Relaxed structures from a DFT study of the aqueous cleavage of the Si-O bond of Si(OH)2F-OSiH3 (a cluster model of SiO2) by OH⁻ with N(CH3)4⁺; 3 further explicit waters, its parts already together

They can include metastable forms and fragments. Learned potentials proposed many of the starting structures.

The reactants' complex (4 C, 1 F, 24 H, 1 N, 7 O and 2 Si atoms, singlet), relaxed in B3LYP-D4 in a continuum of water:
39
pbc="F F F"
O -0.885 2.254 0.553
Si -0.846 1.587 1.977
O 0.637 1.214 2.565
F -1.468 2.58 3.117
O -1.796 0.254 2.092
Si -2.219 -1.045 3.001
O 2.752 1.512 0.9
C 1.203 -1.822 0.58
N 0.551 -1.777 -0.768
C -0.928 -1.967 -0.616
C 1.109 -2.871 -1.627
C 0.815 -0.449 -1.411
O -2.284 1.426 -1.513
O -0.231 2.459 -3.145
O 1.209 3.023 -0.765
H -1.799 1.727 -0.683
H 0.366 2.703 -2.406
H -3.185 -1.854 2.222
H -2.852 -0.603 4.269
H -1.026 -1.869 3.313
H 2.943 0.675 0.452
H 2.282 -1.684 0.449
H 0.992 -2.797 1.036
H 0.791 -1.016 1.195
H -1.321 -1.146 -0.006
H -1.108 -2.931 -0.126
H -1.386 -1.951 -1.612
H 0.623 -2.826 -2.609
H 0.905 -3.833 -1.143
H 2.19 -2.716 -1.729
H 0.338 -0.439 -2.397
H 1.898 -0.316 -1.507
H 0.389 0.334 -0.775
H -3.097 1.951 -1.533
H 1.422 1.299 1.961
H -1.013 2.087 -2.678
H 2.301 2.072 0.218
H 1.342 3.973 -0.628
H 0.385 2.778 -0.223

The products' complex (4 C, 1 F, 24 H, 1 N, 7 O and 2 Si atoms, singlet), relaxed in B3LYP-D4 in a continuum of water:
39
pbc="F F F"
O -1.096 -0.118 -1.709
Si -2.631 0.319 -1.477
O -2.908 1.882 -1.826
F -3.519 -0.594 -2.477
O 0.698 1.672 -1.525
Si 2.281 1.443 -1.76
O -3.245 -0.062 -0.021
C 1.262 -2.457 -0.154
N 0.864 -1.988 1.213
C 1.162 -0.525 1.343
C -0.604 -2.219 1.413
C 1.635 -2.75 2.248
O -0.245 2.727 0.7
O -1.981 1.121 2.008
O -0.877 3.168 -2.991
H -0.343 0.58 -1.633
H -2.201 2.403 -2.303
H 2.604 0.032 -2.128
H 2.818 2.305 -2.856
H 3.085 1.758 -0.54
H -2.801 0.353 0.773
H 2.336 -2.279 -0.283
H 1.039 -3.528 -0.233
H 0.689 -1.89 -0.896
H 0.862 -0.195 2.344
H 0.596 0.015 0.579
H 2.239 -0.377 1.199
H -0.803 -3.293 1.316
H -0.878 -1.868 2.415
H -1.152 -1.656 0.65
H 1.405 -3.817 2.137
H 2.705 -2.571 2.086
H 1.333 -2.395 3.24
H -0.703 3.533 0.42
H 0.13 2.332 -0.146
H -1.319 1.704 1.546
H -1.448 0.473 2.494
H -0.182 2.669 -2.459
H -0.807 4.092 -2.708

An intermediate (4 C, 1 F, 24 H, 1 N, 7 O and 2 Si atoms, singlet), relaxed in B3LYP-D4 in a continuum of water:
39
pbc="F F F"
O 1.052 3.631 -0.72
Si 1.367 2.03 -0.282
O 0.671 1.416 1.126
F 2.732 2.591 0.685
O 0.017 1.47 -1.226
Si -0.06 0.972 -2.784
O -2.527 1.901 -0.246
C 1.299 -2.321 -0.35
N 0.075 -2.492 0.5
C -0.317 -3.938 0.528
C -1.047 -1.68 -0.076
C 0.368 -2.025 1.894
O -1.569 4.555 -0.367
O -1.763 0.932 2.269
O 2.426 1.102 -1.202
H 1.674 4.257 -0.323
H 1.228 1.577 1.901
H 0.448 -0.411 -2.966
H 0.69 1.872 -3.698
H -1.491 0.987 -3.184
H -2.471 1.57 0.676
H 1.571 -1.26 -0.362
H 2.108 -2.92 0.082
H 1.067 -2.664 -1.365
H -0.522 -4.264 -0.499
H 0.511 -4.516 0.954
H -1.215 -4.043 1.148
H -1.256 -2.048 -1.088
H -0.735 -0.632 -0.11
H -1.928 -1.799 0.565
H 0.655 -0.97 1.851
H -0.538 -2.151 2.5
H 1.186 -2.633 2.299
H -0.636 4.28 -0.507
H -2.039 3.698 -0.275
H -0.874 1.048 1.853
H -1.883 -0.027 2.336
H 3.352 1.199 -0.939
H -1.627 1.705 -0.6

An intermediate (4 C, 1 F, 24 H, 1 N, 7 O and 2 Si atoms, singlet), relaxed in B3LYP-D4 in a continuum of water:
39
pbc="F F F"
O 4.042 -0.603 0.428
Si 2.406 -0.547 0.094
O 1.707 0.823 -0.471
F 2.631 -1.177 -1.481
O 1.428 -1.813 0.55
Si 1.051 -3.268 -0.118
O 2.264 0.028 1.929
C -2.051 1.312 -0.613
N -2.258 -0.089 -1.104
C -3.658 -0.239 -1.618
C -1.286 -0.38 -2.208
C -2.035 -1.051 0.024
O 0.935 2.737 1.125
O -0.117 0.949 2.627
O 3.187 2.48 2.31
H 4.575 -0.871 -0.334
H 1.394 1.568 0.143
H 0.171 -3.972 0.846
H 2.272 -4.082 -0.341
H 0.325 -3.122 -1.401
H 2.751 0.889 2.113
H -2.763 1.505 0.198
H -1.023 1.405 -0.248
H -2.225 2.002 -1.448
H -4.355 -0.023 -0.799
H -3.79 -1.268 -1.972
H -3.804 0.471 -2.441
H -0.27 -0.259 -1.816
H -1.468 0.329 -3.025
H -1.446 -1.409 -2.55
H -2.743 -0.815 0.828
H -1.004 -0.937 0.377
H -2.204 -2.069 -0.346
H 0.151 1.737 2.031
H 0.528 3.53 0.752
H -0.882 0.541 2.195
H 1.322 0.214 2.225
H 3.915 2.725 1.719
H 2.328 2.749 1.821
